Relaxed surfaces of TeAl6O12 (R-3)

Miller indices refer to the conventional cell with roughly a = 4.8 Å, c = 25.8 Å. A slab's termination, or an adsorbate's site, needn't be the most stable one. Unless it was free, the lattice is the bulk crystal's, which may come from another functional.

A (0001) slab (12 Al, 24 O and 2 Te atoms), relaxed in r2SCAN:
38
Lattice="4.7655 0 0 -2.3828 4.1271 0 0 0 30.8713" pbc="T T F"
Al 0 0 7.872
O 3.065 0.002 7.932
O 0.852 1.472 7.932
O 3.231 2.653 7.932
Al 2.383 1.376 8.934
Al 0 2.751 8.924
O -0.772 1.348 10.002
O 1.601 2.784 10.002
O -0.829 4.121 10.002
Te 0 0 11.15
O 3.181 0.037 12.248
O 0.824 1.354 12.248
O 3.143 2.737 12.248
Al 0 2.751 13.116
Al 2.383 1.376 13.411
O -0.755 1.498 14.356
O 1.463 2.724 14.356
O -0.708 4.032 14.356
Al 0 0 15.157
Al 0 2.751 15.715
O 3.303 0.027 16.515
O 0.755 1.253 16.515
O 3.091 2.846 16.515
Al 2.383 1.376 17.46
Al 0 0 17.756
O 1.623 0.015 18.624
O 3.942 1.398 18.624
O 1.584 2.715 18.624
Te 0 2.751 19.722
O 0.772 1.403 20.869
O -1.554 2.757 20.869
O 0.782 4.094 20.869
Al 0 0 21.947
Al 2.383 1.376 21.937
O 1.534 0.098 22.939
O 3.914 1.28 22.939
O 1.701 2.75 22.939
Al 0 2.751 23

A (11-23) slab (30 Al, 60 O and 5 Te atoms), relaxed in r2SCAN:
95
Lattice="8.2541 0 0 -1.3757 8.9086 0 0 0 25.8946" pbc="T T F"
O 6.861 6.1 7.104
O 1.305 7.499 7.141
O 4.185 7.463 7.15
O 4.29 0.858 7.286
Al 0.141 6.346 7.747
Al 5.321 6.299 7.75
O 0.095 2.142 8.143
Te 2.748 8.143 8.121
O 2.781 2.575 8.324
O 1.178 5.03 8.286
O 4.225 5.033 8.284
Al 2.696 4.248 8.414
O 5.873 2.773 8.586
Al 4.349 1.883 8.803
Al 7.014 1.321 8.862
Al 1.464 1.5 8.947
O 2.79 0.236 9.336
O 0.057 0.082 9.354
O 5.501 0.365 9.398
O 2.724 6.813 9.532
O -0.074 6.721 9.574
O 5.499 6.797 9.551
Al 6.648 3.638 9.915
Al 1.255 5.578 10.097
Al 4.145 5.667 10.112
O 2.717 4.444 10.326
O -0.046 4.278 10.641
Te 6.854 7.616 10.647
O 6.959 2.019 10.704
O 5.357 4.456 10.686
O 1.55 2.02 10.759
O 4.088 1.956 10.761
Al 2.794 0.597 11.156
Al 5.537 0.879 11.278
Al 2.86 3.141 11.73
O -0.012 8.475 11.703
O 2.818 8.463 11.712
O 5.482 8.483 11.686
Al 0.106 2.574 11.764
O 4.091 6.125 11.928
O 1.356 6.176 11.86
O 6.844 6.18 11.909
Al 5.473 4.863 12.421
Al -0.026 5.087 12.422
O 1.275 3.707 12.763
O 6.957 3.733 12.781
O 2.756 1.416 12.907
Te 2.751 6.997 12.947
O 4.122 3.669 12.988
O -0.079 1.352 13.114
O 5.603 1.377 13.132
Al 1.405 0.222 13.474
Al 5.528 8.906 13.473
O 4.146 7.817 14.035
O 6.913 7.813 13.985
O 1.412 7.868 13.966
Al 6.772 2.51 14.131
Al 4.019 1.944 14.165
O 0.021 5.51 14.208
O 2.684 5.531 14.183
O 5.515 5.518 14.192
Al 1.341 4.206 14.617
Al 4.084 4.487 14.739
O 2.79 3.129 15.134
O 5.328 3.065 15.135
O 1.521 0.628 15.208
O -0.081 3.066 15.191
Te 6.903 6.378 15.247
O 6.924 0.807 15.253
O 4.161 0.641 15.569
Al 1.357 8.326 15.782
Al 4.248 8.416 15.797
Al 0.23 1.446 15.98
O 0.004 7.196 16.344
O 5.577 7.272 16.32
O 2.779 7.181 16.362
O 1.378 4.72 16.497
O 6.821 5.003 16.541
O 4.088 4.849 16.559
Al 5.415 3.585 16.947
Al -0.135 3.764 17.033
Al 2.529 3.202 17.092
O 1.006 2.311 17.309
Al 4.182 0.837 17.481
O 2.653 0.052 17.61
O 5.701 0.055 17.609
O 4.098 2.51 17.571
O 6.783 2.943 17.751
Te 2.755 5.85 17.773
Al 5.362 7.647 18.148
Al 0.182 7.694 18.145
O 2.589 4.227 18.609
O 1.318 6.53 18.744
O 4.198 6.494 18.753
O 6.896 7.894 18.791

A (1 1 -2 12) slab (42 Al, 84 O and 7 Te atoms), relaxed in r2SCAN:
133
Lattice="8.2541 0 0 2.7514 12.8268 0 0 0 24.4668" pbc="T T F"
O 1.374 1.529 7.091
O 3.902 8.254 7.092
O 9.732 8.291 7.09
O 7.059 1.369 7.242
O 3.892 1.598 7.233
O 7.172 8.071 7.186
O 9.674 10.743 7.192
O 1.343 4.011 7.273
Te 1.359 6.268 7.384
Al 8.294 9.389 7.412
Al 8.225 2.816 7.464
Al 2.759 2.932 7.525
O 4.169 10.991 7.538
Al 9.565 12.471 7.525
O 6.886 4.07 7.62
O 4.105 4.178 7.617
Al 2.894 9.633 7.578
O 7.143 10.687 7.885
Al 4.174 12.792 7.894
O 5.548 6.322 8.63
O 2.723 6.33 8.719
O 8.28 6.334 8.733
Al 4.146 7.535 8.73
Al 5.552 10.626 8.71
O 8.355 12.735 8.8
O 10.875 12.672 8.836
Te 5.51 4.383 8.862
O 5.606 12.594 8.917
Al 4.144 1.136 8.97
Al 6.912 7.685 8.977
O 5.431 8.863 9.231
Al 6.88 1.355 9.258
O 2.722 2.415 9.309
O 5.463 2.445 9.273
O 8.287 2.476 9.292
O 8.355 9.08 9.269
O 2.881 8.987 9.351
Al 8.126 10.976 9.474
O 1.423 4.554 10.331
O 4.137 4.609 10.297
O 6.849 4.557 10.344
O 4.215 11.017 10.343
Al 8.259 5.747 10.484
Al 9.676 8.865 10.488
O 6.703 10.943 10.492
O 9.64 10.879 10.501
Te 1.395 2.644 10.635
Al 2.751 12.145 10.632
Al 2.788 5.935 10.671
O 4.122 7.268 10.738
Al 4.13 9.227 10.824
Al 5.499 12.333 10.809
O 1.343 0.709 10.878
O 4.162 0.711 10.87
O 6.907 0.677 10.938
O 7.012 7.14 10.867
O 9.567 7.078 10.936
O 8.257 2.83 11.921
O 2.75 2.776 11.981
O 5.548 2.776 11.957
Al 4.152 3.98 12.014
Al 5.513 7.102 11.973
O 2.628 9.21 11.983
O 8.35 9.234 11.968
O 5.521 9.067 12.073
Te 5.503 0.866 12.233
Al 6.885 4.181 12.213
Al 6.872 10.378 12.254
O 8.236 5.492 12.394
O 2.874 5.349 12.483
O 5.407 5.325 12.498
Al 8.244 7.457 12.494
Al 9.605 10.579 12.453
O 5.499 11.729 12.546
O 2.753 11.783 12.486
O 8.209 11.783 12.51
O 4.098 1.055 13.529
O 4.19 7.481 13.531
O 1.408 1.023 13.589
O 6.844 1.021 13.597
Al 1.373 5.332 13.643
O 6.745 7.419 13.599
Al 8.258 2.226 13.658
O 9.635 7.291 13.729
Al 2.751 2.414 13.835
Al 2.714 8.624 13.796
Te 4.108 11.915 13.832
O 7.054 3.616 13.975
O 4.117 3.68 13.966
Al 4.08 5.694 13.979
Al 5.498 8.812 13.983
O 1.288 3.542 14.124
O 4.079 10.005 14.136
O 6.908 10.002 14.123
O 9.62 9.95 14.17
Al 5.631 3.583 14.993
O 2.622 5.572 15.116
Al 4.126 0.378 15.209
O 5.402 5.479 15.198
O 8.326 5.696 15.236
O 2.78 12.144 15.158
O 5.47 12.083 15.175
O 8.294 12.114 15.193
Al 6.862 0.597 15.497
O 8.15 1.965 15.549
Al 6.845 6.874 15.49
O 2.881 1.887 15.631
Te 8.247 10.176 15.605
O 5.402 1.824 15.666
Al 9.611 7.024 15.737
O 2.78 8.229 15.747
O 5.477 8.225 15.734
Al 8.205 3.933 15.757
O 8.208 8.237 15.837
Al 1.329 1.767 16.573
O 6.614 3.872 16.582
O 6.871 10.489 16.846
Al 4.192 2.088 16.942
O 1.334 3.568 16.929
Al 2.609 4.926 16.888
O 9.652 10.381 16.85
Al 2.743 11.627 16.941
Al 5.532 11.743 17.002
Al 5.463 5.17 17.055
Te 4.144 8.291 17.083
O 7.113 0.134 17.234
O 3.946 0.363 17.225
O 4.16 10.548 17.194
O 4.083 3.816 17.274
O 6.585 6.488 17.28
O 1.377 0.204 17.376
O 1.601 6.305 17.375
O 4.025 6.268 17.376
